Relaxed surfaces of Sc4ZrC4 (I4/m)

Miller indices refer to the conventional cell with roughly a = 7.4 Å, c = 4.7 Å. A slab's termination, or an adsorbate's site, needn't be the most stable one. Unless it was free, the lattice is the bulk crystal's, which may come from another functional.

A (101) slab (24 C, 24 Sc and 6 Zr atoms, net moment 1.9 μB), relaxed in r2SCAN with the first 22 atoms held:
54
Lattice="7.4978 0 0 0 8.8207 0 0 0 26.4519" pbc="T T F"
Sc 2.378 0.51 11.053
Sc 6.127 4.92 11.053
C 0.74 4.28 11.449
C 4.489 8.691 11.449
Sc 2.909 3.613 11.863
Sc 6.658 8.023 11.863
C 5.341 3.077 12.195
C 1.592 7.487 12.195
Zr 0 2.447 12.585
Zr 3.749 6.858 12.585
C 2.156 1.818 12.975
C 5.905 6.228 12.975
Sc 4.589 1.282 13.307
Sc 0.84 5.692 13.307
C 6.757 0.614 13.721
C 3.009 5.025 13.721
Sc 5.12 4.385 14.117
Sc 1.371 8.796 14.117
Sc 2.378 2.957 15.003
Sc 6.127 7.367 15.003
C 4.489 2.317 15.399
C 0.74 6.728 15.399
Sc 3.681 1.029 7.498
Zr 3.131 4.027 8.082
Sc 6.825 5.651 8.053
C 5.479 0.592 8.383
C 1.247 4.85 8.373
Zr 7.493 8.816 8.707
C 2.312 8.681 8.751
C 1.879 1.267 8.947
C 4.746 5.264 8.919
C 5.358 4.049 9.014
C 2.833 2.277 9.438
Sc 4.643 7.632 9.443
Sc 0.631 3.12 9.488
C 6.909 7.026 9.723
Sc 5.072 1.938 10.12
Sc 1.413 6.244 10.193
Sc 6.664 1.643 15.756
Sc 2.915 6.057 15.755
C 1.588 1.128 16.233
C 5.334 5.538 16.233
Zr 3.731 0.529 16.575
Zr 7.48 4.94 16.573
C 2.212 4.313 17.116
C 5.962 8.724 17.12
Sc 4.596 3.681 17.164
Sc 0.846 8.091 17.164
C 6.774 3 17.692
C 3.025 7.41 17.693
Sc 1.384 2.47 17.937
Sc 5.133 6.879 17.938
Sc 6.031 1.308 18.722
Sc 2.281 5.717 18.72

A (112) slab (20 C, 20 Sc and 5 Zr atoms, net moment 1.5 μB), relaxed in r2SCAN with the first 18 atoms held:
45
Lattice="5.7884 0 0 0 10.6035 0 0 0 25.5479" pbc="T T F"
Zr 4.856 5.302 10.842
C 5.773 3.253 11.244
Sc 0.064 8.328 11.279
C 0.944 6.303 11.664
Sc 1.152 1.087 11.756
Sc 1.839 4.214 12.057
C 2.048 9.602 12.148
Sc 2.928 7.577 12.534
C 3.007 2.048 12.568
Zr 3.924 0 12.97
Sc 4.92 3.026 13.407
C 4.841 8.555 13.372
C 0.011 1.001 13.792
Sc 0.219 6.389 13.883
Sc 0.907 9.516 14.185
C 1.115 4.3 14.276
Sc 1.995 2.275 14.662
C 2.074 7.35 14.696
Sc 3.21 0.905 7.631
Sc 4.056 4.084 8.002
C 4.102 9.691 8.075
C 4.885 2.158 8.252
Sc 4.88 7.717 8.391
Zr 0.135 10.577 8.736
C 0.901 8.517 9.192
Sc 0.979 3.028 9.26
C 1.981 1.063 9.464
Sc 1.993 6.408 9.712
C 2.946 4.291 9.798
Sc 2.791 9.45 9.913
Sc 3.85 2.257 10.414
C 3.894 7.336 10.369
Zr 2.999 5.359 15.076
Sc 3.977 8.362 15.393
C 3.924 3.259 15.646
C 4.951 6.402 15.942
C 3.028 10.529 15.871
Sc 4.962 1.178 15.959
Sc 0.027 4.298 16.182
C 1.91 9.828 16.161
Sc 0.978 7.356 16.613
C 0.634 9.639 16.635
C 1.027 2.331 16.966
Sc 2.865 3.434 17.452
Zr 1.774 0.667 17.788

A (121) slab (16 C, 16 Sc and 4 Zr atoms, net moment 2.3 μB), relaxed in r2SCAN with the first 18 atoms held:
36
Lattice="5.7884 0 0 2.7971 8.298 0 0 0 24.6926" pbc="T T F"
C 1.849 3.406 10.242
C 4.845 5.017 10.219
C 1.876 0.007 10.347
C 4.871 1.618 10.323
Sc 5.725 3.426 11.53
Zr 0 0 11.642
Sc 3.017 1.629 11.582
Sc 5.569 6.669 11.703
Sc 2.861 4.872 11.755
C 6.709 8.291 12.938
C 6.736 4.892 13.042
C 3.714 6.68 12.961
C 3.741 3.281 13.066
Sc 7.59 6.7 14.249
Sc 4.881 4.903 14.301
Sc 4.637 1.645 14.422
Zr 1.865 3.274 14.361
Sc 4.725 8.145 14.474
C 2.541 6.144 7.353
C 3.204 5.033 7.54
C 7.675 7.232 7.776
Sc 0.713 1.27 8.934
C 1.66 3.091 8.889
Zr 6.779 5.122 8.935
Sc 3.862 3.472 8.963
Sc 3.745 0.086 9.159
Sc 3.762 6.561 9.213
C 2.863 1.656 15.905
C 5.769 3.286 15.865
C 5.584 6.579 15.904
C 2.78 8.148 15.916
Sc 0.907 1.58 16.905
Sc 3.901 3.223 17.003
Sc 6.578 4.968 16.973
Zr 3.755 6.608 17.008
Sc 6.614 8.248 16.97

A (001) slab (20 C, 20 Sc and 5 Zr atoms, net moment 1.9 μB), relaxed in r2SCAN:
45
Lattice="7.4978 0 0 0 7.4978 0 0 0 24.2924" pbc="T T F"
Zr 0 0 7.234
C 5.345 0.77 7.498
C 0.77 2.153 7.498
C 6.728 5.345 7.498
C 2.153 6.728 7.498
Sc 2.908 1.321 7.59
Sc 6.177 2.908 7.59
Sc 1.321 4.59 7.59
Sc 4.59 6.177 7.59
Sc 5.136 0.853 9.821
C 3.016 1.588 9.81
Sc 0.853 2.362 9.821
C 5.91 3.016 9.81
C 1.588 4.482 9.81
Sc 6.645 5.136 9.821
C 4.482 5.91 9.81
Sc 2.362 6.645 9.821
Zr 3.749 3.749 9.883
Zr 0 0 12.146
C 5.347 0.749 12.146
Sc 2.908 1.357 12.146
C 0.749 2.151 12.146
Sc 6.141 2.908 12.146
Sc 1.357 4.59 12.146
C 6.749 5.347 12.146
Sc 4.59 6.141 12.146
C 2.151 6.749 12.146
Zr 3.749 3.749 14.41
Sc 5.136 0.853 14.472
C 3.016 1.588 14.482
Sc 0.853 2.362 14.472
C 5.91 3.016 14.482
C 1.588 4.482 14.482
Sc 6.645 5.136 14.472
C 4.482 5.91 14.482
Sc 2.362 6.645 14.472
Sc 2.908 1.321 16.702
Sc 6.177 2.908 16.702
Sc 1.321 4.59 16.702
Sc 4.59 6.177 16.702
C 5.345 0.77 16.794
C 0.77 2.153 16.794
C 6.728 5.345 16.794
C 2.153 6.728 16.794
Zr 0 0 17.058
